Relaxed point defects in MgGa2SiN4 (I-42m)

Each is one defect in a periodic cell, named by the atoms that it adds and removes. Nearby atoms may have rearranged, and its site needn't be the most stable one. Unless it was free, the lattice is the bulk crystal's, which may come from another functional.

One Mg vacancy (Ga20Mg9N40Si10, charge +2, atomic moments summing to 1.3 μB), loosely relaxed in HSE06:
79
Lattice="-4.538 0 8.5054 -9.076 4.538 0 -6.807 -6.807 -4.2527" pbc="T T T"
N -10.125 -3.512 -3.251
N -8.079 -5.472 -3.218
Ga -11.377 -4.508 -2.17
Ga -6.82 -4.54 -2.147
Ga -9.084 -2.282 -2.14
Ga -11.261 0.038 -2.098
Ga -13.466 -1.997 -1.912
N -10.374 -5.781 -1.073
N -7.802 -3.254 -1.033
N -12.365 -3.248 -1.035
N -10.343 -1.275 -1.019
N -5.762 -1.276 -1.006
N -14.878 -1.233 -0.991
N -12.184 1.37 -1.014
N -9.609 2.916 -0.438
Si -6.924 2.181 -0.175
Mg -13.635 -4.482 -0.039
Mg -9.085 -4.526 -0.044
Si -15.893 -2.266 0.021
Si -11.335 -2.26 0.023
Si -6.805 -2.266 -0.002
Mg -9.071 -0.022 0.004
Mg -4.561 0.015 0.056
Mg -13.565 0.095 0.056
Si -11.234 2.199 0.189
N -8.537 2.92 0.437
N -14.907 -3.277 1.046
N -10.349 -3.281 1.026
N -5.796 -3.25 1.037
N -12.38 -1.289 1.027
N -7.813 -1.271 1.03
N -3.203 -1.253 1.036
N -16.905 -1.249 1.017
N -5.955 1.375 1.022
N -10.397 1.094 1.186
Ga -11.389 -4.505 2.134
Ga -18.182 -2.264 2.086
Ga -13.646 -2.271 2.142
Ga -9.076 -2.274 2.116
Ga -4.522 -2.256 2.132
Ga -15.88 0.004 2.108
Ga -6.84 0.009 2.107
Ga -2.204 0.053 2.088
Ga -11.397 -0.109 2.225
Ga -9.192 2.21 2.188
N -9.976 -5.397 3.153
N -17.249 -3.523 3.214
N -12.632 -3.533 3.22
N -8.074 -3.542 3.222
N -14.65 -0.999 3.224
N -5.545 -0.972 3.188
N -12.635 0.993 3.243
N -8.072 1.016 3.23
N -10.074 3.556 3.237
N -10.065 -1.065 3.276
Mg -15.921 -2.272 4.23
Mg -6.783 -2.252 4.221
Si -13.629 -0.018 4.246
Si -9.078 -0.009 4.236
Si -4.543 0.018 4.209
Mg -11.353 2.268 4.231
Si -13.612 -4.518 4.275
Si -9.035 -4.466 4.325
Mg -11.34 -2.326 4.278
N -12.627 -1.051 5.231
N -12.629 3.556 5.247
N -17.122 -0.972 5.304
N -8.028 -0.988 5.285
N -14.615 1.027 5.268
N -10.067 0.992 5.251
N -5.542 1.023 5.275
N -10.029 -3.513 5.351
Ga -6.964 0.267 6.214
Ga -11.293 -0.117 6.29
Ga -13.498 2.203 6.311
Ga -9.013 -2.237 6.436
Ga -9.142 2.288 6.373
N -12.292 1.091 7.319
N -7.853 1.288 7.507

One Mg vacancy (Ga20Mg9N40Si10, charge +4), loosely relaxed in HSE06:
79
Lattice="-4.538 0 8.5054 -9.076 4.538 0 -6.807 -6.807 -4.2527" pbc="T T T"
N -7.752 -5.733 -3.381
N -9.947 -3.67 -3.213
Ga -11.344 -4.53 -2.146
Ga -6.739 -4.549 -2.083
Ga -9.036 -2.3 -2.121
Ga -13.614 -2.193 -2.093
Ga -11.295 -0.03 -2.108
N -10.322 -5.825 -1.102
N -12.343 -3.254 -1.072
N -12.295 1.322 -1.051
N -7.785 -3.303 -1.032
N -14.879 -1.27 -0.968
N -10.318 -1.301 -1.025
N -5.807 -1.251 -0.983
N -7.856 1.311 -1.026
Mg -13.619 -4.475 -0.066
Si -6.876 2.378 -0.065
Mg -9.076 -4.55 -0.023
Si -15.892 -2.263 0.046
Si -11.338 -2.292 0.001
Si -6.817 -2.285 0.021
Mg -13.637 -0.023 0.038
Mg -9.078 -0.026 0.004
Mg -4.605 0.059 0.049
Si -11.584 2.054 0.268
N -8.022 3.643 0.838
N -14.881 -3.281 1.046
N -10.356 -3.334 1.033
N -12.335 -1.274 1.023
N -7.831 -1.288 1.04
N -3.292 -1.233 1.045
N -10.329 1.274 1.045
N -5.953 1.407 1.043
N -5.815 -3.287 1.053
N -16.938 -1.279 1.058
Ga -11.359 -4.568 2.135
Ga -18.173 -2.286 2.141
Ga -13.607 -2.282 2.126
Ga -9.103 -2.307 2.116
Ga -15.905 -0.043 2.14
Ga -6.869 0.024 2.105
Ga -2.193 -0.017 2.105
Ga -9.114 2.368 2.103
Ga -4.618 -2.285 2.183
Ga -11.362 -0.074 2.181
N -12.572 -3.556 3.207
N -8.174 -3.642 3.211
N -17.152 -3.504 3.221
N -14.616 -1.03 3.233
N -10.074 -1.021 3.233
N -5.582 -0.976 3.206
N -12.615 1.002 3.23
N -8.113 1.066 3.186
N -10.072 3.559 3.242
N -10.239 -5.725 3.491
Si -13.508 -4.6 4.194
Mg -6.869 -2.3 4.188
N -20.225 -2.14 4.22
Si -13.615 -0.034 4.235
Si -9.108 0.035 4.215
Si -4.536 0.002 4.187
Mg -11.304 2.265 4.206
Mg -15.829 -2.312 4.294
Mg -11.335 -2.289 4.279
Si -9.075 -4.557 4.367
N -8.074 -0.994 5.243
N -14.647 1.011 5.25
N -5.525 1.007 5.245
N -10.053 -3.523 5.341
N -17.108 -1.005 5.322
N -12.611 -0.999 5.287
N -10.086 1.006 5.297
N -12.62 3.553 5.256
Ga -6.971 0.234 6.137
Ga -13.411 2.114 6.135
Ga -9.094 -2.212 6.397
Ga -11.334 -0.027 6.384
Ga -9.096 2.292 6.375
N -7.789 1.231 7.492

One Mg vacancy (Ga20Mg9N40Si10, charge +3, atomic moments summing to 0.7 μB), loosely relaxed in HSE06:
79
Lattice="-4.538 0 8.5054 -9.076 4.538 0 -6.807 -6.807 -4.2527" pbc="T T T"
N -8.08 -5.504 -3.232
N -10.119 -3.519 -3.248
Ga -6.83 -4.551 -2.16
Ga -11.361 -4.503 -2.159
Ga -9.081 -2.289 -2.142
Ga -11.256 0.032 -2.095
Ga -13.436 -1.987 -1.892
N -10.376 -5.779 -1.063
N -12.353 -3.255 -1.03
N -7.797 -3.259 -1.04
N -10.345 -1.285 -1.023
N -5.767 -1.275 -1.005
N -14.88 -1.243 -1.008
N -12.189 1.374 -1.017
N -9.557 2.912 -0.395
Si -6.835 2.158 -0.208
Mg -13.624 -4.484 -0.037
Mg -9.08 -4.52 -0.04
Si -15.886 -2.262 0.019
Si -11.328 -2.267 0.031
Si -6.805 -2.274 -0.003
Mg -9.071 -0.067 0.005
Mg -4.561 0.01 0.054
Mg -13.582 0.079 0.052
Si -11.325 2.176 0.235
N -8.588 2.9 0.406
N -14.899 -3.275 1.036
N -10.344 -3.285 1.033
N -5.795 -3.255 1.035
N -12.379 -1.288 1.022
N -7.809 -1.282 1.034
N -16.894 -1.244 1.011
N -5.949 1.374 1.033
N -3.229 -1.245 1.062
N -10.387 1.102 1.165
Ga -11.384 -4.504 2.139
Ga -13.64 -2.276 2.142
Ga -9.077 -2.281 2.12
Ga -4.549 -2.265 2.15
Ga -18.161 -2.246 2.072
Ga -15.875 0.002 2.108
Ga -6.845 -0.004 2.111
Ga -2.218 0.067 2.103
Ga -11.402 -0.117 2.218
Ga -9.23 2.191 2.254
N -9.958 -5.399 3.146
N -8.075 -3.551 3.217
N -17.228 -3.513 3.2
N -12.633 -3.54 3.222
N -14.643 -1 3.222
N -5.549 -0.969 3.199
N -12.632 0.993 3.241
N -8.072 1.013 3.232
N -10.083 3.562 3.242
N -10.071 -1.06 3.267
Mg -15.903 -2.269 4.235
Mg -6.795 -2.253 4.22
Si -13.625 -0.023 4.242
Si -9.089 -0.014 4.238
Si -4.546 0.023 4.214
Mg -11.356 2.267 4.228
Si -13.609 -4.528 4.277
Si -9.03 -4.467 4.33
Mg -11.344 -2.328 4.276
N -12.626 -1.046 5.239
N -12.616 3.564 5.248
N -10.034 -3.52 5.349
N -17.113 -0.972 5.306
N -8.041 -0.994 5.279
N -14.617 1.029 5.267
N -10.076 0.994 5.253
N -5.541 1.016 5.289
Ga -6.991 0.277 6.195
Ga -13.459 2.188 6.249
Ga -11.296 -0.122 6.294
Ga -9.03 -2.24 6.427
Ga -9.12 2.288 6.354
N -12.304 1.103 7.345
N -7.86 1.287 7.506
